Relaxed crystal structures

K2SrCdSb2 (Pmc21), relaxed in r2SCAN:
{"group": "Pmc2_1", "cell": {"a": 4.967, "b": 9.902, "c": 8.265}, "sites": [["K", "2a", 0, 0.1621, 0], ["K", "2b", 0.5, 0.08, 0.3177], ["Sr", "2a", 0, 0.4543, 0.3461], ["Cd", "2b", 0.5, 0.3244, 0.6909], ["Sb", "2a", 0, 0.1852, 0.5933], ["Sb", "2b", 0.5, 0.3906, 0.0597]]}

Ca2Sb (I4/mmm), relaxed in r2SCAN:
{"group": "I4/mmm", "cell": {"a": 4.767, "c": 16.694}, "sites": [["Ca", "4c", 0, 0.5, 0], ["Ca", "4e", 0, 0, 0.3249], ["Sb", "4e", 0, 0, 0.1355]]}

GaAl4Sb5 (Imm2), relaxed in r2SCAN:
{"group": "Imm2", "cell": {"a": 4.366, "b": 21.803, "c": 6.164}, "sites": [["Ga", "2a", 0, 0, 0], ["Al", "4d", 0, 0.1997, 0.0008], ["Al", "4d", 0, 0.4003, 0.0003], ["Sb", "2b", 0, 0.5, 0.7479], ["Sb", "4d", 0, 0.0995, 0.7504], ["Sb", "4d", 0, 0.3, 0.7508]]}

HfSbTe (Immm), relaxed in r2SCAN:
{"group": "Immm", "cell": {"a": 3.909, "b": 5.779, "c": 13.51}, "sites": [["Hf", "4i", 0, 0, 0.3719], ["Sb", "4g", 0, 0.2433, 0], ["Te", "4j", 0.5, 0, 0.21]]}

HfSbTe (P4/nmm), relaxed in r2SCAN:
{"group": "P4/nmm", "origin": 2, "cell": {"a": 4.255, "c": 8.33}, "sites": [["Sb", "2a", 0.75, 0.25, 0], ["Hf", "2c", 0.25, 0.25, 0.2552], ["Te", "2c", 0.25, 0.25, 0.6245]]}
